Relaxed structures: Pnma SrSnO3(001) on Pm-3m SrTiO3(110)

1 cell of SrSnO3(001) on 2 of SrTiO3(110), with [100] along [1-10]; the film is strained by −3.4% and −3.5% in the plane and +2.8% along its normal. The learned potential PET-MAD placed the film on the substrate, for up to three pairs of terminations. DFT then relaxed up to 6 Å on each side of the interface, with the rest of the substrate held and the rest of the film rigid, and the same atoms of each slab alone.

The interface (84 O, 14 Sn, 28 Sr and 14 Ti atoms), relaxed in r2SCAN+rVV10:
140
Lattice="0 5.5182 0 -7.804 0 0 0 0 53.76" pbc="T T F"
O -5.85 4.438 7.322
O -1.948 4.438 7.322
O -7.802 2.602 8.228
O -3.9 2.602 8.228
Sr -7.802 0.075 8.405
Sr -3.901 0.075 8.405
Ti -5.852 3.034 8.351
Ti -1.95 3.034 8.351
O -5.852 1.203 9.641
O -1.95 1.203 9.641
O -5.854 3.964 9.901
O -1.952 3.964 9.901
Ti -5.851 0.065 11.128
Ti -1.949 0.065 11.128
O -3.902 5.502 11.136
O 0 5.502 11.136
Sr -7.803 2.793 11.175
Sr -3.901 2.793 11.175
O -5.853 1.38 12.521
O -1.951 1.38 12.521
O -5.853 4.139 12.521
O -1.951 4.139 12.521
Sr -3.902 0 13.901
Sr 0 0 13.901
Ti -5.853 2.759 13.901
O -3.902 2.759 13.901
Ti -1.951 2.759 13.901
O 0 2.759 13.901
O -5.853 1.38 15.28
O -1.951 1.38 15.28
O -5.853 4.139 15.28
O -1.951 4.139 15.28
Ti -5.853 0 16.66
O -3.902 0 16.66
Ti -1.951 0 16.66
O 0 0 16.66
Sr -3.902 2.759 16.66
Sr 0 2.759 16.66
O -5.853 1.38 18.039
O -1.951 1.38 18.039
O -5.853 4.139 18.039
O -1.951 4.139 18.039
Sr -3.902 0 19.419
Sr 0 0 19.419
Ti -5.853 2.759 19.419
O -3.902 2.759 19.419
Ti -1.951 2.759 19.419
O 0 2.759 19.419
O -5.882 1.391 20.811
O -1.922 1.393 20.813
O -5.883 4.148 20.784
O -1.92 4.15 20.783
O -3.902 0.001 22.075
Sr -0.003 2.767 22.145
Sr -3.904 2.75 22.18
Ti -5.844 5.515 22.174
Ti -1.968 5.514 22.174
O 0 5.515 22.251
O -5.753 4.109 23.528
O -2.052 4.108 23.527
O -5.756 1.338 23.593
O -2.049 1.337 23.595
O -0.001 2.744 24.693
Sr -3.904 5.496 24.847
Sr -0.002 0.027 24.869
Ti -5.881 2.765 24.949
Ti -1.926 2.765 24.949
O -3.903 2.757 25.103
O -6.074 4.165 26.268
O -1.732 4.165 26.267
O -6.077 1.479 26.397
O -1.729 1.479 26.398
O -3.903 0.047 27.322
Sr -3.904 2.706 27.696
Sr -0.002 2.808 27.724
Sn -5.841 5.515 27.794
Sn -1.966 5.514 27.795
O -0.001 5.493 28.181
O -5.531 4.022 29.129
O -2.276 4.019 29.128
O -5.547 1.266 29.359
O -2.26 1.264 29.362
O -0.002 2.713 30.227
Sr -0.001 0.094 30.698
Sn -5.854 2.765 30.704
Sn -1.954 2.765 30.705
Sr -3.904 5.44 30.702
O -3.904 2.8 31.17
O -6.168 4.281 32.028
O -1.64 4.285 32.024
O -6.155 1.524 32.311
O -1.654 1.528 32.316
O -3.904 0.049 33.181
Sr -3.906 2.655 33.63
Sr 0 2.852 33.632
Sn -5.856 5.513 33.632
Sn -1.954 5.512 33.631
O -0.003 5.46 34.079
O -2.256 3.979 34.946
O -5.557 3.984 34.951
O -5.559 1.226 35.249
O -2.25 1.22 35.254
O -0.003 2.71 36.12
Sr -7.803 0.093 36.569
Sn -5.856 2.754 36.569
Sn -1.953 2.753 36.57
Sr -3.906 5.415 36.569
O -3.904 2.802 37.017
O -6.151 4.285 37.887
O -1.655 4.288 37.883
O -6.155 1.524 38.187
O -1.654 1.528 38.192
O -3.904 0.049 39.058
Sr -3.906 2.655 39.507
Sr 0 2.852 39.508
Sn -5.856 5.513 39.508
Sn -1.954 5.512 39.507
O -0.003 5.46 39.955
O -5.557 3.984 40.827
O -2.256 3.979 40.822
O -5.559 1.226 41.125
O -2.25 1.22 41.13
O -0.002 2.694 41.985
Sr -0.002 0.138 42.363
Sr -3.906 5.433 42.448
Sn -5.861 2.754 42.463
Sn -1.947 2.754 42.462
O -3.904 2.801 42.922
O -6.092 4.432 43.574
O -1.721 4.435 43.57
O -6.165 1.609 44.175
O -1.641 1.612 44.177
O -3.902 0.313 45.199
Sn -5.924 5.43 45.304
Sn -1.879 5.43 45.302
Sr -3.9 2.788 45.42
Sr -7.803 2.768 45.832
O 0 0.317 46.015
O -5.76 3.859 46.442
O -2.041 3.861 46.442

The strained slab of Pnma SrSnO3(001) alone (42 O, 14 Sn and 14 Sr atoms), relaxed in r2SCAN+rVV10:
70
Lattice="0 5.5182 0 -7.804 0 0 0 0 33.6" pbc="T T F"
O -5.956 1.637 6.933
O -1.854 1.637 6.934
O -3.905 5.208 7.378
Sr -3.905 2.726 7.517
Sr -0.003 2.725 7.941
Sn -5.788 0.072 8.069
Sn -2.022 0.073 8.07
O -0.003 5.202 8.181
O -5.549 3.89 9.188
O -2.262 3.89 9.189
O -5.625 1.065 9.799
O -2.187 1.065 9.8
O -0.004 2.7 10.446
Sr -0.004 0.068 10.923
Sn -5.852 2.746 10.901
Sn -1.961 2.746 10.902
Sr -3.906 5.362 11.004
O -3.906 2.812 11.377
O -6.15 4.271 12.239
O -1.662 4.274 12.236
O -6.158 1.528 12.544
O -1.657 1.532 12.549
O -3.907 0.053 13.415
Sr -3.908 2.659 13.864
Sr -0.003 2.856 13.865
Sn -5.858 5.517 13.865
Sn -1.956 5.516 13.864
O -0.005 5.465 14.312
O -5.559 3.988 15.184
O -2.258 3.983 15.18
O -5.561 1.23 15.482
O -2.253 1.224 15.487
O -0.005 2.714 16.353
Sr -0.002 0.097 16.802
Sn -5.858 2.758 16.802
Sn -1.956 2.757 16.803
Sr -3.908 5.419 16.802
O -3.907 2.806 17.25
O -6.153 4.289 18.12
O -1.658 4.292 18.116
O -6.158 1.528 18.42
O -1.657 1.532 18.425
O -3.907 0.053 19.291
Sr -3.908 2.659 19.74
Sr -0.003 2.856 19.741
Sn -5.858 5.517 19.741
Sn -1.956 5.516 19.74
O -0.005 5.465 20.188
O -5.559 3.988 21.06
O -2.258 3.983 21.056
O -5.561 1.23 21.358
O -2.253 1.224 21.363
O -0.005 2.698 22.218
Sr -0.004 0.142 22.596
Sn -5.863 2.758 22.696
Sn -1.95 2.758 22.696
Sr -3.908 5.437 22.681
O -3.907 2.805 23.156
O -6.095 4.436 23.807
O -1.724 4.439 23.803
O -6.168 1.613 24.408
O -1.643 1.617 24.411
O -3.905 0.317 25.432
Sn -5.927 5.434 25.537
Sn -1.881 5.434 25.535
Sr -3.903 2.792 25.653
Sr -0.002 2.772 26.065
O -0.003 0.321 26.248
O -5.763 3.863 26.675
O -2.044 3.865 26.676

The interface (84 O, 14 Sn, 28 Sr and 14 Ti atoms), relaxed in r2SCAN+rVV10:
140
Lattice="0 5.5182 0 -7.804 0 0 0 0 53.76" pbc="T T F"
O -5.85 4.438 7.265
O -1.948 4.438 7.265
O -7.802 2.602 8.171
O -3.9 2.602 8.171
Sr -7.802 0.075 8.347
Sr -3.901 0.075 8.347
Ti -5.852 3.034 8.294
Ti -1.95 3.034 8.294
O -5.852 1.203 9.584
O -1.95 1.203 9.584
O -5.854 3.964 9.844
O -1.952 3.964 9.844
Ti -5.851 0.065 11.071
Ti -1.949 0.065 11.071
Sr -7.803 2.793 11.117
Sr -3.901 2.793 11.117
O -3.902 5.502 11.079
O 0 5.502 11.079
O -5.853 1.38 12.464
O -1.951 1.38 12.464
O -5.853 4.139 12.464
O -1.951 4.139 12.464
Sr -3.902 0 13.844
Sr 0 0 13.844
Ti -5.853 2.759 13.844
O -3.902 2.759 13.844
Ti -1.951 2.759 13.844
O 0 2.759 13.844
O -5.853 1.38 15.223
O -1.951 1.38 15.223
O -5.853 4.139 15.223
O -1.951 4.139 15.223
Ti -5.853 0 16.603
O -3.902 0 16.603
Ti -1.951 0 16.603
O 0 0 16.603
Sr -3.902 2.759 16.603
Sr 0 2.759 16.603
O -5.853 1.38 17.982
O -1.951 1.38 17.982
O -5.853 4.139 17.982
O -1.951 4.139 17.982
Sr -3.902 0 19.362
Sr 0 0 19.362
Ti -5.853 2.759 19.362
O -3.902 2.759 19.362
Ti -1.951 2.759 19.362
O 0 2.759 19.362
O -5.825 4.151 20.727
O -1.98 4.156 20.723
O -5.822 1.393 20.755
O -1.982 1.398 20.759
O 0 0.009 22.018
Sr -0.002 2.747 22.122
Sr -3.905 2.764 22.088
Ti -5.869 5.513 22.117
Ti -1.942 5.512 22.117
O -3.902 5.513 22.193
O -5.947 1.341 23.535
O -1.859 1.337 23.54
O -5.958 4.113 23.471
O -1.846 4.108 23.466
O -3.903 2.756 24.636
Sr -3.906 0.025 24.814
Sr -0.003 5.496 24.79
Ti -5.83 2.765 24.892
Ti -1.981 2.764 24.89
O 0 2.752 25.046
O -5.641 4.165 26.213
O -2.166 4.171 26.207
O -5.625 1.479 26.338
O -2.18 1.485 26.343
O -0.002 0.062 27.265
Sr -0.002 2.711 27.638
Sn -5.869 0 27.738
Sn -1.94 0.001 27.737
Sr -3.903 2.814 27.667
O -3.905 5.489 28.123
O -6.184 4.027 29.073
O -1.627 4.024 29.069
O -6.158 1.271 29.303
O -1.651 1.268 29.305
O -3.905 2.723 30.17
Sr -3.904 0.1 30.64
Sn -5.857 2.772 30.648
Sn -1.953 2.771 30.646
Sr -0.002 5.447 30.645
O -0.003 2.803 31.113
O -5.544 4.292 31.967
O -2.266 4.288 31.97
O -5.558 1.535 32.259
O -2.255 1.53 32.254
O -0.004 0.056 33.124
Sn -5.857 0 33.574
Sn -1.955 0.001 33.575
Sr -0.005 2.662 33.573
Sr -3.904 2.859 33.575
O -3.906 5.467 34.022
O -6.159 3.985 34.889
O -1.657 3.991 34.894
O -6.154 1.226 35.197
O -1.658 1.232 35.192
O -3.906 2.716 36.063
Sr -3.903 0.099 36.511
Sn -5.857 2.76 36.513
Sn -1.955 2.76 36.512
Sr -0.005 5.422 36.512
O -0.004 2.808 36.96
O -5.559 4.295 37.826
O -2.25 4.291 37.83
O -5.558 1.535 38.135
O -2.255 1.53 38.13
O -0.004 0.056 39.001
Sn -5.857 0 39.45
Sr -0.005 2.662 39.449
Sn -1.955 0.001 39.451
Sr -3.904 2.859 39.451
O -3.906 5.467 39.898
O -6.159 3.985 40.765
O -1.657 3.991 40.77
O -6.154 1.226 41.073
O -1.658 1.232 41.068
O -3.911 2.793 41.913
Sr -3.867 0.039 42.322
Sn -5.847 2.736 42.405
Sn -1.963 2.77 42.398
Sr -0.004 5.433 42.401
O -0.005 2.743 42.854
O -5.636 4.408 43.497
O -2.414 1.38 43.737
O -2.187 4.154 43.98
O -5.561 1.59 44.199
O -7.796 0.054 45.015
Sn -1.982 0.256 45.297
Sr -7.781 2.785 45.345
Sn -5.774 5.354 45.254
Sr -3.846 2.814 45.661
O -3.856 5.435 45.899
O -5.973 3.807 46.426
O -1.798 1.803 46.499

The strained slab of Pnma SrSnO3(001) alone (42 O, 14 Sn and 14 Sr atoms), relaxed in r2SCAN+rVV10:
70
Lattice="0 5.5182 0 -7.804 0 0 0 0 33.6" pbc="T T F"
O -5.759 1.644 6.878
O -2.058 1.644 6.876
O -0.006 5.216 7.321
Sr -0.007 2.734 7.459
Sr -3.908 2.732 7.885
Sn -5.928 0.08 8.014
Sn -1.89 0.08 8.013
O -3.909 5.21 8.125
O -6.168 3.897 9.132
O -1.65 3.897 9.132
O -6.091 1.072 9.745
O -1.726 1.073 9.743
O -3.909 2.708 10.39
Sn -5.866 2.754 10.845
Sn -1.952 2.753 10.845
Sr -3.908 0.076 10.868
Sr -0.007 5.369 10.948
O -0.007 2.82 11.32
O -5.568 4.282 12.18
O -2.251 4.278 12.183
O -5.561 1.539 12.493
O -2.259 1.535 12.488
O -0.008 0.06 13.358
Sn -5.861 0.005 13.808
Sn -1.959 0.006 13.809
Sr -0.009 2.667 13.807
Sr -3.908 2.863 13.809
O -3.91 5.472 14.256
O -6.163 3.99 15.123
O -1.66 3.995 15.128
O -6.157 1.231 15.431
O -1.662 1.237 15.426
O -3.91 2.721 16.297
Sr -3.906 0.104 16.746
Sn -5.861 2.764 16.747
Sn -1.959 2.765 16.746
Sr -0.009 5.426 16.746
O -0.007 2.813 17.194
O -5.562 4.3 18.06
O -2.254 4.296 18.064
O -5.561 1.539 18.369
O -2.259 1.535 18.364
O -0.008 0.06 19.235
Sn -5.861 0.005 19.684
Sn -1.959 0.006 19.685
Sr -0.009 2.667 19.683
Sr -3.908 2.863 19.685
O -3.91 5.472 20.132
O -6.163 3.99 20.999
O -1.66 3.995 21.004
O -6.157 1.231 21.307
O -1.662 1.237 21.302
O -3.915 2.797 22.147
Sr -3.87 0.044 22.556
Sn -5.851 2.74 22.639
Sn -1.967 2.775 22.633
Sr -0.007 5.438 22.635
O -0.009 2.748 23.088
O -5.639 4.413 23.731
O -2.418 1.385 23.971
O -2.191 4.159 24.214
O -5.565 1.595 24.433
O -7.8 0.059 25.249
Sn -1.986 0.261 25.531
Sn -5.778 5.359 25.488
Sr -7.785 2.79 25.579
Sr -3.85 2.818 25.895
O -3.86 5.44 26.133
O -1.802 1.808 26.733
O -5.977 3.812 26.66
